Relaxed structures from a DFT study of the D022 Al3Ti(112) / 4 atomic planes of hcp Ru(0001) / D022 Al3Ti(112) junction

They can include metastable forms and reference structures, such as a clean host or a free molecule. Learned potentials proposed many of the starting structures, and made any amorphous part.

The stack (90 Al, 52 Ru and 30 Ti atoms), relaxed in r2SCAN under constraints:
172
Lattice="7.3243 0 0 -2.8332 11.2287 0 0 0 43" pbc="T T F"
Ti 3.361 0.212 6.502
Al 0.685 1.147 6.5
Al 5.33 2.084 6.502
Al 2.65 3.021 6.503
Ti -0.025 3.955 6.502
Al 4.623 4.89 6.5
Al 1.944 5.827 6.502
Al -0.736 6.764 6.503
Ti 3.913 7.698 6.502
Al 1.238 8.632 6.5
Al -1.442 9.57 6.502
Al 3.203 10.507 6.503
Al 5.085 0.356 8.787
Al 2.405 1.293 8.788
Al -0.274 2.23 8.79
Ti 4.374 3.164 8.788
Al 1.699 4.099 8.787
Al -0.981 5.036 8.788
Al 3.664 5.973 8.79
Ti 0.988 6.907 8.788
Al -1.687 7.841 8.787
Al 2.958 8.779 8.788
Al 0.278 9.716 8.79
Ti -2.397 10.65 8.788
Al 6.796 0.507 11.078
Al 4.116 1.436 11.075
Ti 1.448 2.374 11.08
Al 6.097 3.311 11.067
Al 3.419 4.249 11.074
Al 0.734 5.18 11.071
Ti 5.389 6.12 11.088
Al 2.72 7.057 11.079
Al 0.033 7.989 11.086
Al 4.674 8.923 11.086
Ti 2.004 9.854 11.09
Al -0.671 10.794 11.067
Al 1.2 0.664 13.345
Al 0.477 3.457 13.328
Al 1.037 10.94 13.341
Ti 5.822 1.58 13.377
Al 3.167 2.539 13.354
Al 5.129 4.395 13.353
Ti 2.472 5.336 13.361
Al -0.21 6.261 13.362
Al 4.438 7.211 13.369
Al 1.747 8.127 13.379
Ti -0.93 9.084 13.379
Al 3.713 10.018 13.381
Ti 2.964 0.836 15.648
Al 0.243 1.71 15.597
Al 2.09 3.709 15.569
Ti -0.53 4.497 15.639
Al -1.121 7.422 15.618
Al 0.731 9.208 15.618
Al 4.847 2.687 15.712
Al 4.221 5.488 15.692
Al 1.503 6.338 15.698
Ti 3.492 8.269 15.705
Al -1.958 10.309 15.657
Al 2.667 11.142 15.691
Ru 1.957 0.578 17.782
Ru 5.106 4.038 17.833
Ru 0.506 4.864 17.771
Ru 5.52 6.592 17.824
Ru 0.866 7.542 17.776
Ru -1.278 9.173 17.805
Ru 1.362 10.117 17.821
Ru 3.989 10.927 17.804
Ru 4.641 1.407 17.886
Ru -0.146 2.38 17.914
Ru 2.581 3.119 17.88
Ru 2.968 5.803 17.873
Ru 3.46 8.358 18.05
Ru -0.659 7.754 19.922
Ru -0.206 10.356 19.942
Ru 0.487 0.88 19.983
Ru 3.109 1.683 19.977
Ru 5.685 2.596 19.98
Ru 1.011 3.459 19.972
Ru 3.564 4.307 19.966
Ru -1.107 5.161 19.954
Ru 1.421 6.064 19.981
Ru 4.063 6.879 20.006
Ru 1.883 8.644 19.992
Ru 4.577 9.516 20.002
Ru 2.423 11.21 19.982
Ru 2.973 5.73 22.044
Ru 3.487 8.366 22.04
Ru 2.046 0.559 22.073
Ru 4.697 1.423 22.066
Ru -0.05 2.334 22.07
Ru 2.572 3.138 22.061
Ru 5.127 4.038 22.063
Ru 0.432 4.891 22.102
Ru -1.657 6.603 22.053
Ru 0.886 7.492 22.124
Ru -1.193 9.183 22.064
Ru 1.333 10.086 22.092
Ru 3.985 10.939 22.078
Ru 4.092 6.888 23.997
Ru 3.203 1.638 24.131
Ru 0.473 0.897 24.168
Ru 5.742 2.612 24.159
Ru 3.564 4.316 24.244
Ru -1.134 5.131 24.225
Ru 1.5 6.074 24.244
Ru 2.033 8.655 24.22
Ru 4.585 9.441 24.17
Ru 2.444 11.211 24.214
Ru 1.103 3.439 24.257
Ru -0.641 7.706 24.268
Ru -0.277 10.383 24.274
Al 5.565 1.336 26.335
Ti 4.08 6.995 26.341
Al -1.26 8.924 26.346
Al 2.844 2.325 26.447
Ti 0.113 3.196 26.398
Al 4.9 4.117 26.354
Al 2.204 4.95 26.391
Al -0.487 6.049 26.423
Al 1.366 7.837 26.432
Al 3.349 9.772 26.352
Ti 0.774 10.762 26.406
Al 0.996 0.33 26.477
Al 2.604 0.576 28.718
Al -0.087 1.493 28.693
Ti 4.582 2.452 28.668
Al 1.88 3.368 28.699
Al -0.791 4.32 28.703
Al 3.858 5.243 28.664
Ti 1.176 6.176 28.666
Al -1.5 7.134 28.665
Al 3.132 8.05 28.677
Al 0.455 9 28.684
Ti -2.226 9.926 28.684
Al 2.441 10.865 28.692
Al 4.308 0.721 30.979
Ti 1.632 1.659 30.965
Al 6.288 2.597 30.97
Al 3.608 3.526 30.967
Al 0.918 4.467 30.978
Ti 5.567 5.407 30.955
Al 2.897 6.339 30.96
Al 0.214 7.272 30.96
Al 4.851 8.204 30.966
Ti 2.182 9.141 30.958
Al -0.487 10.081 30.975
Al 4.153 11.012 30.972
Ti 6.03 0.869 33.257
Al 3.355 1.803 33.256
Al 0.675 2.74 33.257
Al 5.32 3.677 33.259
Ti 2.644 4.611 33.257
Al -0.031 5.546 33.256
Al 4.614 6.483 33.257
Al 1.934 7.42 33.259
Ti -0.741 8.354 33.257
Al 3.907 9.289 33.256
Al 1.228 10.226 33.257
Al -1.452 11.163 33.259
Ti 3.106 0.078 35.544
Al 0.43 1.012 35.542
Al 5.075 1.949 35.544
Al 2.395 2.886 35.546
Ti -0.28 3.82 35.544
Al 4.369 4.755 35.542
Al 1.689 5.692 35.544
Al -0.991 6.629 35.546
Ti 3.658 7.563 35.544
Al 0.983 8.498 35.542
Al -1.697 9.435 35.544
Al 2.948 10.372 35.546

The stack (90 Al, 52 Ru and 30 Ti atoms), relaxed in r2SCAN under constraints:
172
Lattice="7.3243 0 0 -2.8332 11.2287 0 0 0 43" pbc="T T F"
Ti 3.361 0.212 6.502
Al 0.685 1.147 6.5
Al 5.33 2.084 6.502
Al 2.65 3.021 6.503
Ti -0.025 3.955 6.502
Al 4.623 4.89 6.5
Al 1.944 5.827 6.502
Al -0.736 6.764 6.503
Ti 3.913 7.698 6.502
Al 1.238 8.632 6.5
Al -1.442 9.57 6.502
Al 3.203 10.507 6.503
Al 5.085 0.356 8.787
Al 2.405 1.293 8.788
Al -0.274 2.23 8.79
Ti 4.374 3.164 8.788
Al 1.699 4.099 8.787
Al -0.981 5.036 8.788
Al 3.664 5.973 8.79
Ti 0.988 6.907 8.788
Al -1.687 7.841 8.787
Al 2.958 8.779 8.788
Al 0.278 9.716 8.79
Ti -2.397 10.65 8.788
Al 6.797 0.507 11.078
Al 4.116 1.435 11.076
Ti 1.449 2.373 11.08
Al 6.097 3.311 11.067
Al 3.418 4.249 11.075
Al 0.734 5.18 11.072
Ti 5.389 6.119 11.085
Al 2.72 7.057 11.078
Al 0.032 7.989 11.086
Al 4.674 8.923 11.085
Ti 2.004 9.855 11.091
Al -0.672 10.794 11.067
Al 1.201 0.664 13.346
Al 0.478 3.456 13.328
Al 1.036 10.941 13.342
Ti 5.825 1.58 13.377
Al 3.168 2.539 13.356
Al 5.13 4.395 13.353
Ti 2.47 5.337 13.362
Al -0.213 6.262 13.363
Al 4.438 7.208 13.364
Al 1.746 8.127 13.378
Ti -0.932 9.084 13.381
Al 3.713 10.019 13.381
Al 0.249 1.712 15.601
Al 2.099 3.714 15.567
Ti -0.53 4.495 15.634
Al -1.122 7.425 15.625
Al 0.734 9.203 15.613
Ti 2.961 0.839 15.654
Al 4.861 2.683 15.715
Al 4.217 5.487 15.69
Al 1.493 6.34 15.701
Ti 3.494 8.26 15.697
Al -1.957 10.303 15.664
Al 2.658 11.141 15.688
Ru 1.911 0.572 17.774
Ru 5.059 4.039 17.844
Ru 0.451 4.871 17.791
Ru 5.486 6.59 17.816
Ru 0.821 7.546 17.766
Ru -1.327 9.173 17.837
Ru 1.316 10.117 17.833
Ru 3.947 10.925 17.807
Ru 4.593 1.405 17.875
Ru -0.189 2.38 17.911
Ru 2.524 3.118 17.89
Ru 2.932 5.801 17.862
Ru 3.42 8.356 18.036
Ru -0.716 7.75 19.931
Ru -0.245 10.354 19.933
Ru 0.438 0.874 19.991
Ru 3.078 1.7 19.983
Ru 5.641 2.593 19.985
Ru 0.964 3.439 19.978
Ru 3.518 4.319 19.962
Ru -1.156 5.166 19.951
Ru 1.401 6.054 19.983
Ru 4.027 6.892 20.016
Ru 1.87 8.628 19.993
Ru 4.502 9.514 20.009
Ru 2.393 11.218 19.97
Ru 2.022 0.579 22.034
Ru -1.286 9.186 22.041
Ru 4.648 1.417 22.067
Ru -0.119 2.305 22.098
Ru 2.531 3.151 22.088
Ru 5.085 4.031 22.072
Ru 0.409 4.878 22.064
Ru 2.972 5.77 22.067
Ru 5.611 6.597 22.059
Ru 0.823 7.481 22.08
Ru 3.461 8.345 22.117
Ru 1.346 10.072 22.057
Ru 3.932 10.949 22.118
Ru -0.204 10.343 24.014
Ru -1.086 5.09 24.139
Ru 0.563 0.881 24.233
Ru 3.117 1.669 24.188
Ru 0.99 3.432 24.206
Ru 3.525 4.353 24.159
Ru 1.456 6.066 24.175
Ru -0.731 7.774 24.242
Ru 1.901 8.582 24.217
Ru 4.543 9.526 24.212
Ru 5.599 2.6 24.259
Ru 4.139 6.899 24.276
Ru 2.394 11.154 24.284
Al 4.557 1.134 26.349
Al 1.19 4.789 26.335
Al 7.172 0.048 26.425
Al 1.833 1.986 26.359
Ti -0.744 2.978 26.416
Al 5.802 5.762 26.448
Ti 3.089 6.635 26.396
Al 0.559 7.562 26.361
Al 5.174 8.4 26.386
Al 2.483 9.499 26.436
Ti -0.277 10.443 26.353
Al 3.952 3.76 26.483
Al 1.613 0.266 28.686
Al 6.264 1.212 28.687
Ti 3.581 2.137 28.687
Al 0.92 3.079 28.697
Al 5.572 4.018 28.722
Al 2.883 4.935 28.694
Ti 0.226 5.893 28.673
Al 4.85 6.81 28.704
Al 2.181 7.761 28.708
Al -0.496 8.684 28.669
Ti 4.149 9.618 28.669
Al 1.471 10.576 28.672
Al 3.331 0.417 30.972
Ti 0.662 1.355 30.965
Al 5.317 2.293 30.978
Al 2.632 3.224 30.975
Al -0.046 4.163 30.983
Ti 4.602 5.1 30.97
Al 1.935 6.038 30.974
Al -0.746 6.967 30.972
Al 3.889 7.909 30.982
Ti 1.214 8.848 30.959
Al -1.456 9.779 30.965
Al 3.186 10.713 30.964
Ti 5.063 0.567 33.262
Al 2.387 1.501 33.26
Al -0.292 2.438 33.262
Al 4.352 3.375 33.263
Ti 1.677 4.31 33.262
Al -0.999 5.244 33.26
Al 3.646 6.181 33.262
Al 0.967 7.118 33.263
Ti -1.709 8.053 33.262
Al 2.94 8.987 33.26
Al 0.26 9.924 33.262
Al -2.419 10.861 33.263
Al 6.787 0.71 35.547
Al 4.107 1.647 35.548
Ti 6.077 3.519 35.548
Al 3.401 4.453 35.547
Al 0.721 5.39 35.548
Ti 2.691 7.262 35.548
Al 0.015 8.196 35.547
Al 4.66 9.133 35.548
Ti -0.695 11.004 35.548
Al 1.428 2.584 35.55
Al 5.366 6.327 35.55
Al 1.98 10.07 35.55

The stack (90 Al, 52 Ru and 30 Ti atoms), relaxed in r2SCAN under constraints:
172
Lattice="7.3243 0 0 -2.8332 11.2287 0 0 0 43" pbc="T T F"
Ti 3.361 0.212 6.502
Al 0.685 1.147 6.5
Al 5.33 2.084 6.502
Al 2.65 3.021 6.503
Ti -0.025 3.955 6.502
Al 4.623 4.89 6.5
Al 1.944 5.827 6.502
Al -0.736 6.764 6.503
Ti 3.913 7.698 6.502
Al 1.238 8.632 6.5
Al -1.442 9.57 6.502
Al 3.203 10.507 6.503
Al 5.085 0.356 8.787
Al 2.405 1.293 8.788
Al -0.274 2.23 8.79
Ti 4.374 3.164 8.788
Al 1.699 4.099 8.787
Al -0.981 5.036 8.788
Al 3.664 5.973 8.79
Ti 0.988 6.907 8.788
Al -1.687 7.841 8.787
Al 2.958 8.779 8.788
Al 0.278 9.716 8.79
Ti -2.397 10.65 8.788
Al 6.806 0.506 11.073
Al 4.121 1.437 11.069
Ti 1.451 2.377 11.087
Al 6.106 3.315 11.078
Al 3.416 4.248 11.084
Al 0.735 5.181 11.086
Ti 5.39 6.112 11.089
Al 2.715 7.052 11.067
Al 0.024 7.994 11.079
Al 4.668 8.923 11.078
Ti 2.001 9.86 11.082
Al -0.675 10.797 11.068
Al 4.422 7.195 13.339
Al 1.755 8.144 13.345
Al 1.032 10.946 13.332
Al 1.187 0.653 13.353
Ti 5.859 1.594 13.355
Al 3.175 2.517 13.354
Al 0.495 3.47 13.367
Al 5.129 4.389 13.378
Ti 2.454 5.342 13.38
Al -0.225 6.274 13.381
Ti -0.948 9.068 13.38
Al 3.714 10.027 13.363
Al 2.251 3.674 15.607
Al 4.108 5.454 15.625
Al 0.815 9.202 15.585
Al 2.65 11.219 15.59
Ti 2.841 0.744 15.65
Al 0.275 1.756 15.69
Al 4.874 2.599 15.673
Ti -0.458 4.532 15.707
Al 1.431 6.553 15.682
Al -1.273 7.408 15.684
Ti 3.516 8.308 15.652
Al -1.93 10.17 15.71
Ru 1.142 0.276 17.833
Ru 3.84 1.114 17.775
Ru 1.576 2.816 17.81
Ru 4.21 3.75 17.765
Ru 2.06 5.374 17.828
Ru 4.737 6.341 17.837
Ru -0.011 7.122 17.809
Ru 2.455 8.042 17.76
Ru 6.302 2.002 17.85
Ru -2.156 8.879 17.884
Ru 0.39 9.801 17.913
Ru 3.11 10.535 17.884
Ru -0.499 4.567 18.054
Ru 3.145 2.561 19.922
Ru 3.613 5.178 19.932
Ru 5.281 0.809 19.981
Ru 0.549 1.698 19.973
Ru 5.716 3.413 19.999
Ru 1.078 4.269 20.004
Ru -1.106 6.045 20.001
Ru 1.505 6.852 19.991
Ru 4.069 7.748 19.959
Ru -0.611 8.612 19.966
Ru 1.962 9.46 19.963
Ru 4.59 10.333 19.985
Ru -0.152 11.225 19.989
Ru 6.314 1.956 22.043
Ru 4.134 3.73 22.048
Ru -0.508 4.586 22.04
Ru 1.135 0.252 22.09
Ru 3.704 1.147 22.059
Ru 1.6 2.82 22.115
Ru 2.064 5.44 22.122
Ru 4.66 6.301 22.082
Ru -0.071 7.189 22.064
Ru 2.524 8.005 22.056
Ru -2.215 8.895 22.058
Ru 0.413 9.769 22.092
Ru 2.992 10.615 22.084
Ru 5.711 3.436 23.997
Ru -0.727 8.689 24.139
Ru 5.233 0.881 24.19
Ru 0.462 1.674 24.224
Ru 0.961 4.253 24.21
Ru 3.618 5.199 24.225
Ru -1.081 6 24.238
Ru 4.056 7.719 24.171
Ru 1.991 9.426 24.154
Ru 4.527 10.346 24.209
Ru 3.122 2.628 24.292
Ru 1.375 6.882 24.302
Ru -0.078 11.184 24.271
Ti 5.796 3.355 26.342
Al 4.333 8.993 26.338
Al 6.522 0.578 26.36
Al 3.796 1.431 26.358
Al 1.183 2.513 26.418
Al 3.041 4.291 26.447
Al 0.35 5.387 26.384
Al 4.967 6.232 26.361
Ti 2.434 7.151 26.399
Al -0.268 8.031 26.449
Ti -1.063 10.81 26.412
Al 1.574 10.039 26.477
Ti 4.778 0.424 28.689
Al 2.093 1.351 28.686
Al -0.58 2.297 28.68
Al 4.054 3.215 28.676
Ti 1.376 4.172 28.67
Al 6.019 5.106 28.668
Al 3.344 6.029 28.712
Al 0.674 6.979 28.708
Ti 5.299 7.896 28.673
Al 2.64 8.855 28.695
Al -0.047 9.773 28.721
Al 4.603 10.71 28.697
Al 3.041 0.269 30.978
Ti 0.372 1.208 30.963
Al 5.027 2.145 30.972
Al 2.339 3.077 30.965
Al -0.343 4.011 30.965
Ti 4.311 4.942 30.961
Al 1.636 5.882 30.984
Al -1.054 6.824 30.972
Al 3.59 7.753 30.975
Ti 0.923 8.691 30.97
Al -1.753 9.628 30.983
Al 2.893 10.566 30.976
Al 1.327 0.124 33.262
Al 5.972 1.061 33.26
Ti 3.296 1.995 33.262
Al 0.621 2.929 33.264
Al 5.265 3.867 33.262
Al 2.586 4.804 33.26
Ti -0.09 5.738 33.262
Al 4.559 6.672 33.264
Al 1.879 7.61 33.262
Al -0.8 8.547 33.26
Ti 3.849 9.481 33.262
Al 1.173 10.415 33.264
Al 4.252 0.915 35.549
Al 1.572 1.852 35.547
Ti 6.221 2.786 35.549
Al 0.866 4.658 35.549
Al 5.51 5.595 35.547
Ti 2.835 6.529 35.549
Al 4.804 8.401 35.549
Al 2.125 9.338 35.547
Ti -0.551 10.272 35.549
Al 3.545 3.721 35.551
Al 0.159 7.463 35.551
Al 4.098 11.206 35.551

The stack (90 Al, 52 Ru and 30 Ti atoms), relaxed in r2SCAN under constraints:
172
Lattice="7.3243 0 0 -2.8332 11.2287 0 0 0 43" pbc="T T F"
Ti 3.361 0.212 6.502
Al 0.685 1.147 6.5
Al 5.33 2.084 6.502
Al 2.65 3.021 6.503
Ti -0.025 3.955 6.502
Al 4.623 4.89 6.5
Al 1.944 5.827 6.502
Al -0.736 6.764 6.503
Ti 3.913 7.698 6.502
Al 1.238 8.632 6.5
Al -1.442 9.57 6.502
Al 3.203 10.507 6.503
Al 5.085 0.356 8.787
Al 2.405 1.293 8.788
Al -0.274 2.23 8.79
Ti 4.374 3.164 8.788
Al 1.699 4.099 8.787
Al -0.981 5.036 8.788
Al 3.664 5.973 8.79
Ti 0.988 6.907 8.788
Al -1.687 7.841 8.787
Al 2.958 8.779 8.788
Al 0.278 9.716 8.79
Ti -2.397 10.65 8.788
Al 6.796 0.507 11.078
Al 4.116 1.437 11.075
Ti 1.449 2.374 11.08
Al 6.097 3.312 11.067
Al 3.418 4.25 11.074
Al 0.734 5.182 11.073
Ti 5.389 6.12 11.088
Al 2.721 7.057 11.079
Al 0.033 7.989 11.086
Al 4.675 8.923 11.086
Ti 2.004 9.855 11.09
Al -0.671 10.794 11.067
Al 1.2 0.665 13.343
Al 0.478 3.456 13.328
Al 1.037 10.941 13.34
Ti 5.824 1.582 13.376
Al 3.167 2.539 13.354
Al 5.13 4.395 13.353
Ti 2.471 5.338 13.362
Al -0.214 6.262 13.368
Al 4.439 7.209 13.37
Al 1.747 8.127 13.379
Ti -0.93 9.085 13.379
Al 3.712 10.018 13.381
Ti 2.964 0.838 15.649
Al 0.247 1.707 15.599
Al 2.097 3.712 15.568
Ti -0.53 4.485 15.64
Al -1.119 7.425 15.636
Al 0.734 9.209 15.615
Al 4.853 2.686 15.711
Al 4.224 5.492 15.691
Al 1.492 6.34 15.699
Ti 3.491 8.265 15.704
Al -1.958 10.307 15.655
Al 2.661 11.144 15.689
Ru 1.931 0.592 17.765
Ru 5.083 4.054 17.827
Ru 0.47 4.886 17.798
Ru 0.84 7.558 17.764
Ru -1.302 9.19 17.821
Ru 1.326 10.136 17.829
Ru 3.967 10.941 17.795
Ru 4.614 1.428 17.892
Ru -0.175 2.393 17.903
Ru 2.551 3.137 17.893
Ru 2.951 5.816 17.852
Ru 5.497 6.61 17.851
Ru 3.431 8.371 18.043
Ru -0.692 7.771 19.936
Ru -0.241 10.383 19.933
Ru 0.467 0.889 19.985
Ru 3.092 1.713 19.99
Ru 5.658 2.617 19.985
Ru 0.98 3.462 19.959
Ru 3.538 4.333 19.976
Ru -1.147 5.187 19.957
Ru 1.417 6.066 19.984
Ru 4.028 6.903 20.011
Ru 1.861 8.662 19.987
Ru 4.54 9.522 20.014
Ru 2.41 11.224 19.964
Ru 2.031 0.596 22.062
Ru 4.693 1.427 22.075
Ru -0.091 2.319 22.05
Ru 2.538 3.183 22.094
Ru 5.095 4.039 22.075
Ru 0.41 4.906 22.072
Ru 2.976 5.772 22.081
Ru 5.61 6.628 22.096
Ru 0.863 7.483 22.057
Ru 3.438 8.378 22.072
Ru -1.233 9.222 22.08
Ru 1.305 10.104 22.075
Ru 3.979 10.956 22.089
Ru 0.983 3.446 24.147
Ru -1.151 5.154 24.141
Ru 3.213 1.745 24.151
Ru 5.677 2.561 24.231
Ru 4.081 6.964 24.154
Ru -0.624 7.76 24.168
Ru 1.855 8.644 24.163
Ru 4.582 9.475 24.232
Ru -0.278 10.421 24.192
Ru 2.466 11.144 24.154
Ru 0.536 0.908 24.275
Ru 3.537 4.343 24.306
Ru 1.483 6.017 24.35
Al -0.202 2.462 26.344
Al 3.01 9.017 26.312
Al 5.054 0.723 26.445
Al 2.329 1.465 26.387
Ti 4.396 3.402 26.416
Al 1.762 4.31 26.395
Al 3.675 6.088 26.422
Ti 0.968 7.178 26.406
Al -1.745 8.014 26.363
Al 0.403 9.864 26.449
Ti -2.437 10.878 26.406
Al -0.905 5.247 26.555
Al 6.801 0.781 28.706
Al 4.105 1.708 28.734
Ti 1.443 2.646 28.696
Al 6.104 3.555 28.724
Al 3.421 4.495 28.724
Al 0.749 5.451 28.736
Ti 5.37 6.383 28.72
Al 2.712 7.319 28.679
Al 0.025 8.256 28.717
Al 4.682 9.192 28.694
Ti 2.014 10.132 28.682
Al -0.671 11.05 28.696
Al 1.191 0.908 30.993
Ti 5.839 1.852 30.982
Al 3.167 2.787 31.01
Al 0.491 3.72 30.997
Al 5.129 4.654 31.007
Ti 2.456 5.595 30.98
Al -0.219 6.532 31.006
Al 4.42 7.471 30.991
Al 1.743 8.399 30.991
Ti -0.931 9.339 30.983
Al 3.723 10.277 30.99
Al 1.043 11.202 30.992
Al 5.591 0.127 33.287
Ti 2.916 1.061 33.285
Al 0.24 1.996 33.283
Al 4.885 2.933 33.285
Al 2.206 3.87 33.287
Ti -0.47 4.804 33.285
Al 4.179 5.739 33.283
Al 1.499 6.676 33.285
Al -1.18 7.613 33.287
Ti 3.468 8.547 33.285
Al 0.793 9.482 33.283
Al -1.887 10.419 33.285
Ti -0.009 0.27 35.572
Al 4.64 1.205 35.57
Al 1.96 2.142 35.572
Al -0.719 3.079 35.573
Ti 3.93 4.013 35.572
Al 1.254 4.948 35.57
Al -1.425 5.885 35.572
Al 3.219 6.822 35.573
Ti 0.544 7.756 35.572
Al -2.132 8.69 35.57
Al 2.513 9.628 35.572
Al -0.166 10.565 35.573

One of the parted halves (45 Al, 52 Ru and 15 Ti atoms), relaxed in r2SCAN with the first 24 atoms held:
112
Lattice="7.3243 0 0 -2.8332 11.2287 0 0 0 43" pbc="T T F"
Ti 3.361 0.212 6.502
Al 0.685 1.147 6.5
Al 5.33 2.084 6.502
Al 2.65 3.021 6.503
Ti -0.025 3.955 6.502
Al 4.623 4.89 6.5
Al 1.944 5.827 6.502
Al -0.736 6.764 6.503
Ti 3.913 7.698 6.502
Al 1.238 8.632 6.5
Al -1.442 9.57 6.502
Al 3.203 10.507 6.503
Al 5.085 0.356 8.787
Al 2.405 1.293 8.788
Al -0.274 2.23 8.79
Ti 4.374 3.164 8.788
Al 1.699 4.099 8.787
Al -0.981 5.036 8.788
Al 3.664 5.973 8.79
Ti 0.988 6.907 8.788
Al -1.687 7.841 8.787
Al 2.958 8.779 8.788
Al 0.278 9.716 8.79
Ti -2.397 10.65 8.788
Al 6.81 0.504 11.073
Al 4.124 1.436 11.068
Ti 1.454 2.376 11.086
Al 6.11 3.314 11.078
Al 3.419 4.248 11.082
Al 0.739 5.18 11.086
Ti 5.394 6.111 11.091
Al 2.719 7.051 11.066
Al 0.027 7.994 11.078
Al 4.672 8.922 11.08
Ti 2.005 9.86 11.083
Al -0.67 10.797 11.069
Ti 5.866 1.592 13.35
Al 4.427 7.193 13.339
Al 1.763 8.142 13.346
Al 1.041 10.947 13.332
Al 1.194 0.652 13.354
Al 3.179 2.517 13.352
Al 0.501 3.469 13.368
Al 5.133 4.386 13.375
Ti 2.46 5.34 13.376
Al -0.217 6.274 13.384
Ti -0.94 9.068 13.379
Al 3.722 10.027 13.367
Al 5.504 0.001 15.595
Al 2.263 3.668 15.613
Al 4.109 5.451 15.621
Al 0.838 9.206 15.589
Ti 2.85 0.745 15.651
Al 0.285 1.751 15.693
Al 4.879 2.6 15.664
Ti -0.451 4.529 15.713
Al 1.436 6.55 15.688
Al -1.262 7.406 15.69
Ti 3.528 8.303 15.658
Al -1.905 10.157 15.717
Ru 1.132 0.264 17.833
Ru 3.837 1.097 17.782
Ru 6.29 1.985 17.837
Ru 1.563 2.806 17.803
Ru 4.198 3.737 17.75
Ru 2.059 5.358 17.827
Ru 4.736 6.326 17.829
Ru -0.015 7.099 17.817
Ru 2.444 8.027 17.76
Ru -2.157 8.862 17.875
Ru 0.375 9.785 17.906
Ru 3.1 10.516 17.882
Ru -0.511 4.549 18.049
Ru 3.15 2.545 19.919
Ru 3.626 5.149 19.929
Ru 5.29 0.796 19.985
Ru 0.532 1.684 19.971
Ru 5.715 3.387 20.001
Ru 1.052 4.264 20.001
Ru -1.114 6.022 20.007
Ru 1.518 6.844 19.981
Ru 4.07 7.727 19.954
Ru -0.609 8.586 19.97
Ru 1.951 9.451 19.966
Ru 4.59 10.307 19.969
Ru -0.157 11.209 19.977
Ru 1.114 0.24 22.089
Ru 3.721 1.111 22.085
Ru 6.311 1.956 22.096
Ru 1.606 2.815 22.096
Ru 4.172 3.697 22.087
Ru -0.539 4.554 22.096
Ru 2.085 5.419 22.105
Ru 4.645 6.286 22.103
Ru -0.044 7.152 22.099
Ru 2.532 8.011 22.089
Ru -2.185 8.867 22.085
Ru 0.404 9.747 22.103
Ru 3.017 10.593 22.103
Ru 5.251 0.818 24.146
Ru 0.532 1.685 24.144
Ru 5.725 3.413 24.14
Ru 0.989 4.275 24.141
Ru -1.127 6.002 24.14
Ru 4.06 7.729 24.148
Ru -0.64 8.593 24.145
Ru 1.937 9.462 24.143
Ru 4.559 10.317 24.145
Ru -0.185 11.195 24.147
Ru 3.131 2.546 24.151
Ru 3.606 5.143 24.153
Ru 1.487 6.868 24.158

One of the parted halves (45 Al and 15 Ti atoms), relaxed in r2SCAN with the first 24 atoms held:
60
Lattice="7.3243 0 0 -2.8332 11.2287 0 0 0 43" pbc="T T F"
Al 1.327 0.124 33.262
Al 5.972 1.061 33.26
Ti 3.296 1.995 33.262
Al 0.621 2.929 33.264
Al 5.265 3.867 33.262
Al 2.586 4.804 33.26
Ti -0.09 5.738 33.262
Al 4.559 6.672 33.264
Al 1.879 7.61 33.262
Al -0.8 8.547 33.26
Ti 3.849 9.481 33.262
Al 1.173 10.415 33.264
Al 4.252 0.915 35.549
Al 1.572 1.852 35.547
Ti 6.221 2.786 35.549
Al 0.866 4.658 35.549
Al 5.51 5.595 35.547
Ti 2.835 6.529 35.549
Al 4.804 8.401 35.549
Al 2.125 9.338 35.547
Ti -0.551 10.272 35.549
Al 3.545 3.721 35.551
Al 0.159 7.463 35.551
Al 4.098 11.206 35.551
Al 3.727 1.606 26.297
Al 0.342 5.348 26.295
Al 4.28 9.092 26.297
Al 6.498 0.623 26.407
Al 1.087 2.427 26.4
Al 3.112 4.366 26.407
Al 5.026 6.17 26.401
Al -0.274 8.108 26.407
Al 1.64 9.912 26.4
Ti 5.797 3.363 26.475
Ti 2.411 7.106 26.475
Ti -0.975 10.849 26.476
Ti 4.763 0.425 28.652
Al 2.091 1.347 28.675
Al -0.571 2.274 28.714
Al 4.066 3.229 28.67
Ti 1.377 4.169 28.651
Al 6.03 5.089 28.675
Al 3.368 6.016 28.714
Al 0.68 6.972 28.67
Ti 5.315 7.911 28.651
Al 2.644 8.832 28.675
Al -0.018 9.759 28.714
Al 4.619 10.715 28.671
Al 3.043 0.27 30.972
Ti 0.373 1.202 30.98
Al 5.022 2.145 30.972
Al 2.342 3.074 30.96
Al -0.342 4.012 30.972
Ti 4.311 4.945 30.979
Al 1.637 5.888 30.973
Al -1.044 6.817 30.96
Al 3.596 7.755 30.972
Ti 0.925 8.688 30.979
Al -1.749 9.631 30.973
Al 2.895 10.56 30.96
